Relaxed surfaces of LaBaPd2O4 (P4/mmm)

Miller indices refer to the conventional cell with roughly a = 4.2 Å, c = 7.2 Å. A slab's termination, or an adsorbate's site, needn't be the most stable one. Unless it was free, the lattice is the bulk crystal's, which may come from another functional.

A (001) slab (4 Ba, 4 La, 16 O and 8 Pd atoms), relaxed in r2SCAN:
32
Lattice="5.8625 0 0 0 5.8625 0 0 0 29.9481" pbc="T T F"
Ba 0 0 8.232
Pd 2.931 0 9.767
Pd 0 2.931 9.767
O 1.39 1.39 9.893
O 4.473 1.39 9.893
O 1.39 4.473 9.893
O 4.473 4.473 9.893
La 2.931 2.931 11.196
La 0 0 11.607
O 1.49 1.49 12.993
O 4.372 1.49 12.993
O 1.49 4.372 12.993
O 4.372 4.372 12.993
Pd 2.931 0 13.073
Pd 0 2.931 13.073
Ba 2.931 2.931 14.844
Ba 0 0 15.104
Pd 2.931 0 16.875
Pd 0 2.931 16.875
O 1.441 1.441 16.955
O 4.421 1.441 16.955
O 1.441 4.421 16.955
O 4.421 4.421 16.955
La 2.931 2.931 18.341
La 0 0 18.752
O 1.542 1.542 20.055
O 4.321 1.542 20.055
O 1.542 4.321 20.055
O 4.321 4.321 20.055
Pd 2.931 0 20.181
Pd 0 2.931 20.181
Ba 2.931 2.931 21.717

A (001) slab (2 Ba, 2 La, 8 O and 4 Pd atoms), relaxed in r2SCAN with the first 6 atoms held:
16
Lattice="4.1454 0 0 0 4.1454 0 0 0 28.0475" pbc="T T F"
Pd 2.073 2.073 11.173
Ba 0 0 13.073
O 2.073 0 15.045
O 0 2.073 15.045
Pd 2.073 2.073 14.974
La 0 0 16.61
Pd 2.073 2.073 7.869
O 2.073 0 8.202
O 0 2.073 8.202
La 0 0 9.418
O 2.073 0 11.281
O 0 2.073 11.281
O 2.073 0 18.316
O 0 2.073 18.316
Pd 2.073 2.073 18.356
Ba 0 0 20.003

A (102) slab (4 Ba, 4 La, 16 O and 8 Pd atoms), relaxed in r2SCAN with the first 14 atoms held:
32
Lattice="4.1454 0 0 0 10.8986 0 0 0 26.2542" pbc="T T F"
O 0 4.031 11.627
Pd 2.073 4.077 11.681
La 0 1.438 11.782
Ba 0 6.887 11.782
O 0 9.744 11.936
Pd 2.073 9.698 11.882
O 2.073 2.454 12.973
O 2.073 8.167 13.281
O 0 0.878 14.318
Pd 2.073 0.923 14.372
Ba 0 3.734 14.472
La 0 9.183 14.472
Pd 2.073 6.544 14.573
O 0 6.59 14.627
O 2.073 3.729 8.261
O 0 7.222 9.043
Pd 2.073 7.404 8.997
La 0 4.562 9.105
Ba 0 9.943 9.103
Pd 2.073 2.009 9.259
O 0 1.93 9.442
O 2.073 0.243 10.393
O 2.073 5.658 10.483
O 2.073 4.963 15.771
O 2.073 10.378 15.861
O 0 8.691 16.812
Pd 2.073 8.613 16.996
La 0 6.059 17.149
Ba 0 0.678 17.152
O 0 3.399 17.211
Pd 2.073 3.217 17.257
O 2.073 6.892 17.993

A (103) slab (12 Ba, 12 La, 48 O and 24 Pd atoms), relaxed in r2SCAN with the first 34 atoms held:
96
Lattice="8.2908 0 0 0 14.3074 0 0 0 28.0977" pbc="T T F"
La 0 7.101 11.999
La 4.145 7.101 11.999
O 0 9.677 12.335
O 4.145 9.677 12.335
Pd 2.073 9.712 12.397
Pd 6.218 9.712 12.397
O 2.073 2.723 12.688
O 6.218 2.723 12.688
Ba 0 12.453 13.024
Ba 4.145 12.453 13.024
O 2.073 7.875 13.36
O 6.218 7.875 13.36
O 0 0.922 13.713
Pd 2.073 0.887 13.651
O 4.145 0.922 13.713
Pd 6.218 0.887 13.651
La 0 3.498 14.049
La 4.145 3.498 14.049
O 0 6.073 14.385
Pd 2.073 6.108 14.446
O 4.145 6.073 14.385
Pd 6.218 6.108 14.446
O 2.073 13.428 14.738
O 6.218 13.428 14.738
Ba 0 8.85 15.074
Ba 4.145 8.85 15.074
O 2.073 4.272 15.41
O 6.218 4.272 15.41
Pd 2.073 11.591 15.701
Pd 6.218 11.591 15.701
O 0 11.626 15.762
O 4.145 11.626 15.762
La 0 14.202 16.098
La 4.145 14.202 16.098
La 0 0.39 8.04
Pd 2.116 2.894 8.34
Pd 6.175 2.894 8.34
O 0 2.634 8.401
O 4.145 3.131 8.389
Ba 4.145 5.507 8.844
Ba 0 5.267 8.928
O 2.085 10.003 8.903
O 6.206 10.003 8.903
O 1.851 0.653 9.336
O 6.44 0.653 9.336
Pd 2.073 8.123 9.603
Pd 6.217 8.123 9.603
O 0 7.969 9.739
O 4.145 8.094 9.799
O 0 12.999 9.78
La 0 10.504 9.919
La 4.145 10.598 9.915
Pd 2.043 13.181 10.247
Pd 6.248 13.181 10.247
O 4.145 13.057 10.439
Ba 4.145 1.526 10.512
O 2.076 6.24 10.499
O 6.215 6.24 10.499
Ba 0 1.825 11.05
Pd 2.097 4.449 11.545
Pd 6.194 4.449 11.545
O 1.983 11.549 11.528
O 6.308 11.549 11.528
O 0 4.533 11.606
O 4.145 4.6 11.703
O 0 2.395 16.394
O 4.145 2.463 16.491
Pd 2.049 2.546 16.553
Pd 6.242 2.546 16.553
O 2.163 9.753 16.569
O 6.128 9.753 16.569
Ba 4.145 5.17 17.047
O 2.069 0.755 17.599
O 6.222 0.755 17.599
Ba 0 5.47 17.586
O 0 8.246 17.659
Pd 2.103 8.121 17.851
Pd 6.188 8.121 17.851
La 0 10.705 18.183
La 4.145 10.798 18.179
O 4.145 8.304 18.318
O 0 13.209 18.299
O 4.145 13.333 18.359
Pd 2.072 13.179 18.494
Pd 6.219 13.179 18.494
O 2.295 6.343 18.762
O 5.996 6.343 18.762
Ba 4.145 1.729 19.169
O 2.061 11.3 19.195
O 6.23 11.3 19.195
Ba 0 1.489 19.254
O 0 3.864 19.709
O 4.145 4.361 19.696
Pd 2.029 4.102 19.758
Pd 6.262 4.102 19.758
La 4.145 6.605 20.057

A (101) slab (6 Ba, 6 La, 24 O and 12 Pd atoms), relaxed in r2SCAN:
48
Lattice="8.1992 0 0 0 8.2908 0 0 0 26.5297" pbc="T T F"
Ba 2.906 0 8.17
Pd 0.247 2.13 8.667
O 8.027 4.145 8.735
Pd 0.247 6.16 8.667
O 0.466 0 8.867
O 4.845 1.921 8.959
O 4.845 6.37 8.959
La 5.852 4.145 9.603
La 6.208 0 9.768
O 7.516 2.008 10.614
Pd 3.707 2.064 10.636
Pd 3.707 6.227 10.636
O 7.516 6.283 10.614
O 3.648 0 10.664
O 3.647 4.145 10.807
Ba 0.936 4.145 11.252
Ba 0.968 0 11.55
O 6.329 4.145 12.126
O 6.379 0 12.28
Pd 6.478 2.083 12.34
Pd 6.478 6.208 12.34
O 2.695 2.044 12.437
O 2.695 6.247 12.437
La 3.97 4.145 13.246
La 4.045 0 13.283
O 5.32 2.102 14.093
O 5.32 6.189 14.093
Pd 1.536 2.062 14.19
O 1.636 4.145 14.25
Pd 1.536 6.228 14.19
O 1.686 0 14.404
Ba 7.047 4.145 14.98
Ba 7.079 0 15.278
O 4.368 0 15.723
O 0.498 2.137 15.915
Pd 4.308 2.082 15.894
O 4.366 4.145 15.865
O 0.498 6.153 15.915
Pd 4.308 6.209 15.894
La 1.807 4.145 16.762
La 2.163 0 16.926
O 3.17 2.224 17.571
O 3.17 6.066 17.571
O 7.549 4.145 17.663
O 8.187 0 17.795
Pd 7.768 2.015 17.863
Pd 7.768 6.276 17.863
Ba 5.109 4.145 18.36
